Crystal record: In6Sb3Te2Se (C2/m)

In6Sb3Te2Se was modelled from Y2SbTe (P4/mmm; itself a constructed crystal) by replacing 33.3% of the Te by Se in an ordered pattern, then replacing Y by In.

How was it computed?
Our DFT code relaxed the cell in r2SCAN, with our DFT code's soft PAW datasets, plane waves to 500 eV, Gaussian smearing of 0.1 eV. A copy was also relaxed with the hybrid HSE06 (our DFT code) and PBEsol (VASP).

Computing times, on virtual CPUs of a shared AMD EPYC server
Method | k-points | One run
r2SCAN (our DFT code) | 6×6×4 | 92 s on 2 CPUs
r2SCAN (VASP) | 6×6×4 | not given
PBEsol (VASP) | 6×6×4 | not given
r2SCAN+SOC (our DFT code) | 6×6×4 | 2.2 min on 6 CPUs
TM (VASP) | 6×6×4 | not given
HSE06 (our DFT code) | 6×6×4 | 2.2 min on 12 CPUs
One run is the wall time to compute the 12-atom cell from scratch, at fixed geometry with those k-points, plus any analysis of its bands, orbitals and charges, which differs between methods.

HSE06 tends to make a metal's bands too wide and its moments too large, so a GGA is often nearer to measurement. The density of states is a broadened average over interpolated bands, and can be 20% or more from the value at the Fermi level itself.

What does the calculation predict?
Method | Formation energy (eV/atom) | Volume per atom (Å³) | Density of states within 0.4 eV of E_F (states/eV per atom) | Highest phonon at Γ (cm⁻¹)
r2SCAN | −0.283 | 28.18 | 0.33 | n/a
HSE06 | −0.234 | 27.96 | 0.29 | 147
PBEsol | −0.190 | 27.43 | 0.37 | n/a

It has no band gap in r2SCAN. It has none in HSE06 either. The machine-learned potential MACE-MPA-0 disagrees on the highest TO phonon at Γ, giving 110 cm⁻¹.

What is known of its stability?
At 0 K, HSE06 finds it unstable, with imaginary vibration at the zone centre (down to 32i cm⁻¹).

Where are the atoms?
data_In6Sb3Te2Se
_symmetry_space_group_name_H-M 'C2/m'
_symmetry_Int_Tables_number 12
_cell_length_a 13.509
_cell_length_b 6.116
_cell_length_c 8.601
_cell_angle_alpha 90
_cell_angle_beta 107.9
_cell_angle_gamma 90
loop_
_atom_site_label
_atom_site_fract_x
_atom_site_fract_y
_atom_site_fract_z
In1 0.3394 0 0.1793
In2 0 0 0.5
In3 0.3397 0 0.6602
In4 0 0 0
Sb1 0 0.5 0
Sb2 0.1661 0 0.3353
Se1 0 0.5 0.5
Te1 0.1675 0 0.8318